Relaxed surfaces of ZrZnTc2 (Fm-3m)

Miller indices refer to the conventional cell with roughly a = 6.3 Å. A slab's termination, or an adsorbate's site, needn't be the most stable one. Unless it was free, the lattice is the bulk crystal's, which may come from another functional.

A (110) slab (14 Tc, 7 Zn and 7 Zr atoms), relaxed in r2SCAN+rVV10 with the first 12 atoms held:
28
Lattice="4.4423 0 0 0 6.2823 0 0 0 28.3268" pbc="T T F"
Zr 0 0 11.942
Tc 2.221 1.571 11.942
Zn 0 3.141 11.942
Tc 2.221 4.712 11.942
Zn 2.221 0 14.163
Tc 0 1.571 14.163
Zr 2.221 3.141 14.163
Tc 0 4.712 14.163
Zr 0 0 16.385
Tc 2.221 1.571 16.385
Zn 0 3.141 16.385
Tc 2.221 4.712 16.385
Zr 0 0 6.693
Zn 0 3.141 7.338
Tc 2.221 1.2 7.702
Tc 2.221 5.083 7.702
Tc 0 1.224 9.204
Tc 0 5.059 9.204
Zr 2.221 3.141 9.767
Zn 2.221 0 9.971
Zn 2.221 0 18.356
Zr 2.221 3.141 18.56
Tc 0 1.224 19.122
Tc 0 5.059 19.122
Tc 2.221 1.2 20.624
Tc 2.221 5.083 20.624
Zn 0 3.141 20.989
Zr 0 0 21.633

A (311) slab (28 Tc, 14 Zn and 14 Zr atoms), relaxed in r2SCAN+rVV10 with the first 22 atoms held:
56
Lattice="7.6942 0 0 2.5647 8.5063 0 0 0 28.2593" pbc="T T F"
Zn 6.412 0.387 11.762
Zn 7.694 4.64 11.762
Tc 3.847 1.16 12.235
Tc 5.129 5.413 12.235
Zr 1.282 1.933 12.709
Zr 2.565 6.186 12.709
Tc 6.412 2.707 13.183
Tc 7.694 6.96 13.183
Zn 3.847 3.48 13.656
Zn 5.129 7.733 13.656
Tc 0 0 14.13
Tc 1.282 4.253 14.13
Zr 5.129 0.773 14.603
Zr 6.412 5.026 14.603
Tc 2.565 1.547 15.077
Tc 3.847 5.8 15.077
Zn 7.694 2.32 15.55
Zn 8.977 6.573 15.55
Tc 5.129 3.093 16.024
Tc 6.412 7.346 16.024
Zr 2.565 3.866 16.497
Zr 3.847 8.12 16.497
Tc 1.776 1.887 7.854
Zn 6.349 2.569 7.861
Zr 1.525 4.643 8.019
Zn 7.678 7.035 8.093
Tc 5.335 8.176 8.423
Tc 3.68 3.09 8.558
Zr 7.642 0.007 8.997
Tc 4.72 0.895 9.089
Tc 6.78 4.769 9.214
Zn 4.21 5.786 9.532
Tc 7.996 2.818 9.874
Zn 2.456 1.452 10.231
Tc 9.219 6.198 10.191
Tc 2.468 4.078 10.749
Zr 6.519 7.276 10.778
Zr 5.206 3.087 10.86
Tc 3.83 7.917 11.222
Tc 6.449 0.577 17.239
Zn 3.746 1.174 17.352
Zn 4.908 5.326 17.379
Zr 7.705 5.525 17.563
Tc 6.659 3.105 17.963
Tc 1.208 1.862 18.089
Tc 2.494 6.13 18.333
Tc 5.445 7.421 18.752
Tc 4.052 3.319 18.9
Tc 7.768 8.144 18.991
Zn 2.935 8.348 19.536
Zn 1.347 3.893 19.579
Tc 6.444 5.297 19.7
Zr 2.82 1.326 20.107
Zr 6.158 2.003 20.094
Tc 8.752 6.4 20.237
Zr 3.881 5.467 20.441

A (210) slab (32 Tc, 16 Zn and 16 Zr atoms), relaxed in r2SCAN+rVV10 with the first 20 atoms held:
64
Lattice="6.2823 0 0 0 14.0477 0 0 0 26.2381" pbc="T T F"
Zr 0 1.405 11.714
Zn 3.141 1.405 11.714
Zn 0 8.429 11.714
Zr 3.141 8.429 11.714
Tc 1.571 6.321 12.417
Tc 4.712 6.321 12.417
Tc 1.571 13.345 12.417
Tc 4.712 13.345 12.417
Zn 0 4.214 13.119
Zr 3.141 4.214 13.119
Zr 0 11.238 13.119
Zn 3.141 11.238 13.119
Tc 1.571 2.107 13.821
Tc 4.712 2.107 13.821
Tc 1.571 9.131 13.821
Tc 4.712 9.131 13.821
Zn 0 0 14.524
Zr 3.141 0 14.524
Zr 0 7.024 14.524
Zn 3.141 7.024 14.524
Zn 3.141 13.604 7.719
Zr 0 13.937 7.705
Zr 3.141 2.568 7.904
Zn 0 2.973 8.455
Tc 1.972 5.032 8.452
Tc 4.31 5.032 8.452
Zn 3.141 9.471 8.48
Zr 0 9.116 8.588
Tc 1.551 11.575 8.588
Tc 4.731 11.575 8.588
Tc 1.616 0.967 9.443
Tc 4.666 0.967 9.443
Tc 1.891 7.388 9.482
Tc 4.392 7.388 9.482
Tc 1.866 3.315 10.411
Tc 4.416 3.315 10.411
Zr 0 5.517 10.382
Zr 3.141 12.828 10.424
Zn 0 12.863 10.367
Tc 1.483 10.552 10.599
Tc 4.799 10.552 10.599
Zn 3.141 5.523 10.678
Tc 1.658 4.901 15.639
Tc 4.624 4.901 15.639
Zn 0 9.929 15.561
Zr 0 2.624 15.814
Tc 1.275 12.137 15.827
Tc 5.007 12.137 15.827
Zn 3.141 2.589 15.871
Zr 3.141 9.935 15.856
Tc 1.525 0.438 16.795
Tc 4.757 0.438 16.795
Tc 1.251 8.064 16.756
Tc 5.032 8.064 16.756
Tc 1.59 3.878 17.65
Tc 4.692 3.878 17.65
Zr 3.141 6.337 17.65
Zn 0 5.981 17.758
Tc 1.169 10.42 17.786
Tc 5.113 10.42 17.786
Zn 3.141 12.479 17.783
Zr 0 12.884 18.334
Zr 3.141 1.515 18.533
Zn 0 1.848 18.519

A (100) slab (20 Tc, 10 Zn and 10 Zr atoms), relaxed in r2SCAN+rVV10 with the first 20 atoms held:
40
Lattice="4.4423 0 0 0 8.8845 0 0 0 30.7058" pbc="T T F"
Zn 0 0 12.212
Zr 2.221 2.221 12.212
Zn 0 4.442 12.212
Zr 2.221 6.663 12.212
Tc 2.221 0 13.782
Tc 0 2.221 13.782
Tc 2.221 4.442 13.782
Tc 0 6.663 13.782
Zr 0 0 15.353
Zn 2.221 2.221 15.353
Zr 0 4.442 15.353
Zn 2.221 6.663 15.353
Tc 2.221 0 16.923
Tc 0 2.221 16.923
Tc 2.221 4.442 16.923
Tc 0 6.663 16.923
Zn 0 0 18.494
Zr 2.221 2.221 18.494
Zn 0 4.442 18.494
Zr 2.221 6.663 18.494
Tc 2.221 4.937 7.835
Tc 0 6.206 7.919
Zr 0 3.748 8.719
Zn 2.221 7.203 8.909
Zr 0 0.124 9.086
Zn 2.221 2.109 9.171
Tc 2.221 4.638 10.228
Tc 0 6.318 10.221
Tc 2.221 0.04 10.697
Tc 0 2.166 10.67
Tc 0 2.276 20.036
Tc 2.221 4.403 20.008
Tc 0 7.009 20.485
Tc 2.221 8.689 20.478
Zn 2.221 2.333 21.535
Zr 0 4.318 21.62
Zn 2.221 6.124 21.796
Zr 0 0.694 21.986
Tc 0 7.121 22.787
Tc 2.221 8.39 22.87
